Relaxed structures: Fm-3m Co2MnSi(110) on Pnma SrSnO3(001)

2 cells of Co2MnSi(110) on 1 of SrSnO3(001), with [001] along [100]; the film is strained by +2.6% and +2.5% in the plane and −2.8% along its normal. The learned potential PET-MAD placed the film on the substrate, for up to three pairs of terminations. DFT then relaxed up to 6 Å on each side of the interface, with the rest of the substrate held and the rest of the film rigid, and the same atoms of each slab alone.

The interface (24 Co, 12 Mn, 42 O, 12 Si, 14 Sn and 14 Sr atoms), relaxed in r2SCAN+rVV10:
118
Lattice="5.7189 0 0 0 8.081 0 0 0 44.8" pbc="T T F"
O 1.72 4.113 7.192
O 1.72 8.008 7.192
O 5.391 2.02 7.769
Sr 2.829 2.022 7.909
Sr 2.865 6.062 8.112
Sn 0.104 0.051 8.277
Sn 0.104 3.989 8.276
O 5.427 6.061 8.368
O 4.044 0.218 9.33
O 4.045 3.822 9.331
O 1.123 0.256 9.998
O 1.123 3.783 9.998
O 2.738 6.06 10.643
Sn 2.858 -0.001 11.038
Sn 2.857 4.04 11.038
Sr 5.521 2.021 11.091
Sr 0.133 6.061 11.089
O 2.976 2.02 11.425
O 4.475 4.323 12.296
O 4.475 7.799 12.296
O 1.615 4.323 12.671
O 1.615 7.799 12.671
O 0.071 2.02 13.533
Sn 0 0 13.913
Sr 2.712 2.02 13.942
Sn 0 4.04 13.913
Sr 3.007 6.061 13.884
O 5.648 6.061 14.294
O 4.103 0.282 15.155
O 4.103 3.758 15.155
O 1.244 0.282 15.53
O 1.244 3.758 15.53
O 2.789 6.061 16.392
Sr 5.571 2.02 16.743
Sn 2.859 0 16.772
Sn 2.859 4.04 16.772
Sr 0.148 6.061 16.801
O 2.93 2.02 17.153
O 4.475 4.323 18.014
O 4.475 7.799 18.014
O 1.615 4.323 18.389
O 1.615 7.799 18.389
O 0.071 2.02 19.251
Sn 0 0 19.631
Sn 0 4.04 19.631
Sr 3.007 6.061 19.602
Sr 2.712 2.02 19.66
O 5.648 6.061 20.012
O 4.103 0.282 20.873
O 4.103 3.758 20.873
O 1.237 0.264 21.239
O 1.237 3.776 21.239
O 2.753 6.06 22.148
Sr 5.57 2.019 22.408
Sn 2.853 4.042 22.474
Sn 2.854 8.079 22.473
Sr 0.108 6.06 22.565
O 2.908 2.02 22.753
O 4.403 4.34 23.81
O 4.404 7.779 23.809
O 1.574 4.228 24.097
O 1.574 7.892 24.095
O 5.366 2.019 24.82
Sr 2.864 2.023 25.168
Sr 3.002 6.062 25.155
Sn 0.024 0.072 25.447
Sn 0.023 3.967 25.448
O 5.505 6.059 25.761
O 3.294 0.026 26.8
O 3.293 4.027 26.801
Co 0.003 2.034 27.931
Co 5.702 6.072 27.884
Mn 1.475 0.023 27.967
Mn 1.475 4.04 27.968
Co 2.923 2.031 28.121
Co 2.897 6.073 28.129
Si 4.302 0.023 28.232
Si 4.302 4.041 28.231
Co 0.071 0.009 29.982
Co 2.877 0.011 30.008
Si 1.46 2.031 29.992
Mn 4.36 2.031 29.989
Co 0.071 4.053 29.982
Co 2.878 4.053 30.008
Si 1.443 6.072 29.972
Mn 4.362 6.072 29.975
Si 4.333 0.009 31.939
Co 0.062 2.032 31.935
Co 2.893 2.032 31.934
Si 4.333 4.054 31.939
Co 0.062 6.072 31.934
Co 2.891 6.072 31.929
Mn 1.472 0.01 31.951
Mn 1.471 4.053 31.951
Co 0.046 0.009 33.881
Co 2.905 0.009 33.881
Si 1.475 2.029 33.881
Mn 4.335 2.029 33.881
Co 0.046 4.05 33.881
Co 2.905 4.05 33.881
Si 1.475 6.07 33.881
Mn 4.335 6.07 33.881
Mn 1.475 0.009 35.795
Si 4.335 0.009 35.795
Co 0.046 2.029 35.795
Co 2.905 2.029 35.795
Mn 1.475 4.05 35.795
Si 4.335 4.05 35.795
Co 0.046 6.07 35.795
Co 2.905 6.07 35.795
Co 0.046 0.009 37.71
Co 2.905 0.009 37.71
Si 1.475 2.029 37.71
Mn 4.335 2.029 37.71
Co 0.046 4.05 37.71
Co 2.905 4.05 37.71
Si 1.475 6.07 37.71
Mn 4.335 6.07 37.71

The strained slab of Fm-3m Co2MnSi(110) alone (24 Co, 12 Mn and 12 Si atoms), relaxed in r2SCAN+rVV10:
48
Lattice="5.7189 0 0 0 8.081 0 0 0 23.04" pbc="T T F"
Mn 0.778 4.037 6.595
Mn 0.778 8.078 6.595
Co 2.292 2.017 6.657
Co 4.983 2.017 6.657
Co 2.292 6.057 6.657
Co 4.983 6.057 6.657
Si 3.637 4.037 6.766
Si 3.637 8.078 6.766
Si 0.778 2.017 8.544
Si 0.778 6.057 8.544
Mn 3.637 2.017 8.618
Co 2.2 4.037 8.609
Co 5.075 4.037 8.609
Mn 3.637 6.057 8.618
Co 2.2 8.078 8.609
Co 5.075 8.078 8.609
Co 2.184 2.017 10.537
Co 5.09 2.017 10.537
Mn 0.778 4.037 10.543
Si 3.637 4.037 10.536
Co 2.184 6.057 10.537
Co 5.09 6.057 10.537
Mn 0.778 8.078 10.543
Si 3.637 8.078 10.536
Si 0.778 2.017 12.477
Mn 3.637 2.017 12.477
Co 2.208 4.037 12.477
Co 5.067 4.037 12.477
Si 0.778 6.057 12.477
Mn 3.637 6.057 12.477
Co 2.208 8.078 12.477
Co 5.067 8.078 12.477
Co 2.208 2.017 14.392
Co 5.067 2.017 14.392
Mn 0.778 4.037 14.392
Si 3.637 4.037 14.392
Co 2.208 6.057 14.392
Co 5.067 6.057 14.392
Mn 0.778 8.078 14.392
Si 3.637 8.078 14.392
Si 0.778 2.017 16.306
Mn 3.637 2.017 16.306
Co 2.208 4.037 16.306
Co 5.067 4.037 16.306
Si 0.778 6.057 16.306
Mn 3.637 6.057 16.306
Co 2.208 8.078 16.306
Co 5.067 8.078 16.306

The interface (24 Co, 12 Mn, 42 O, 12 Si, 14 Sn and 14 Sr atoms), relaxed in r2SCAN+rVV10:
118
Lattice="5.7189 0 0 0 8.081 0 0 0 44.8" pbc="T T F"
O 3.877 4.15 7.125
O 1.741 7.946 7.226
O 0.167 2.074 7.89
Sr 2.769 2.086 8.022
Sr 2.857 6.077 8.217
Sn 5.439 4.011 8.314
Sn 0.165 0.056 8.354
O 5.6 6.061 8.561
O 4.072 0.272 9.335
O 1.373 3.887 9.624
O 4.222 3.526 9.799
O 1.148 0.187 10.097
O 2.856 6.059 10.745
Sn 2.881 0.006 11.129
Sn 2.849 4.03 11.142
Sr 5.653 2.052 11.162
Sr 0.142 6.07 11.17
O 2.812 2.007 11.553
O 4.475 4.323 12.388
O 4.475 7.799 12.388
O 1.615 4.323 12.763
O 1.615 7.799 12.763
O 0.071 2.02 13.625
Sn 0 0 14.005
Sr 2.712 2.02 14.034
Sn 0 4.04 14.005
Sr 3.007 6.061 13.976
O 5.648 6.061 14.386
O 4.103 0.282 15.247
O 4.103 3.758 15.247
O 1.244 0.282 15.622
O 1.244 3.758 15.622
O 2.789 6.061 16.484
Sr 5.571 2.02 16.835
Sn 2.859 0 16.864
Sn 2.859 4.04 16.864
Sr 0.148 6.061 16.893
O 2.93 2.02 17.245
O 4.475 4.323 18.106
O 4.475 7.799 18.106
O 1.615 4.323 18.481
O 1.615 7.799 18.481
O 0.071 2.02 19.343
Sn 0 0 19.723
Sn 0 4.04 19.723
Sr 3.007 6.061 19.694
Sr 2.712 2.02 19.753
O 5.648 6.061 20.104
O 4.103 0.282 20.965
O 4.103 3.758 20.965
O 1.239 0.263 21.331
O 1.237 3.777 21.332
O 2.754 6.06 22.245
Sr 5.572 2.018 22.504
Sn 2.854 4.041 22.564
Sn 2.856 8.08 22.565
Sr 0.109 6.059 22.656
O 2.912 2.019 22.845
O 4.401 4.335 23.904
O 4.408 7.778 23.897
O 1.576 4.223 24.189
O 1.578 7.899 24.184
O 5.364 2.017 24.919
Sr 3 6.064 25.238
Sr 2.866 2.038 25.256
Sn 0.026 0.069 25.539
Sn 0.024 3.966 25.544
O 5.519 6.055 25.85
O 3.335 0.057 26.882
O 3.322 4.061 26.892
Mn 1.508 0.063 28.05
Co 0.034 2.079 28.022
Co 0.013 6.116 27.973
Mn 1.503 4.082 28.055
Co 2.956 2.074 28.208
Co 2.932 6.113 28.215
Si 4.33 0.064 28.32
Si 4.335 4.079 28.32
Co 0.104 0.051 30.068
Co 2.909 0.051 30.094
Si 1.492 2.072 30.079
Mn 4.392 2.073 30.078
Co 0.103 4.095 30.072
Co 2.909 4.093 30.095
Si 1.477 6.113 30.057
Mn 4.394 6.113 30.063
Mn 1.504 0.051 32.037
Si 4.367 0.05 32.025
Co 0.095 2.073 32.023
Co 2.926 2.073 32.021
Mn 1.505 4.094 32.038
Si 4.366 4.096 32.026
Co 0.096 6.114 32.021
Co 2.924 6.113 32.016
Co 0.079 0.052 33.968
Co 2.938 0.052 33.968
Si 1.508 2.072 33.968
Mn 4.368 2.072 33.968
Co 0.079 4.092 33.968
Co 2.938 4.092 33.968
Si 1.508 6.112 33.968
Mn 4.368 6.112 33.968
Mn 1.508 0.052 35.882
Si 4.368 0.052 35.882
Co 0.079 2.072 35.882
Co 2.938 2.072 35.882
Mn 1.508 4.092 35.882
Si 4.368 4.092 35.882
Co 0.079 6.112 35.882
Co 2.938 6.112 35.882
Co 0.079 0.052 37.797
Co 2.938 0.052 37.797
Si 1.508 2.072 37.797
Mn 4.368 2.072 37.797
Co 0.079 4.092 37.797
Co 2.938 4.092 37.797
Si 1.508 6.112 37.797
Mn 4.368 6.112 37.797
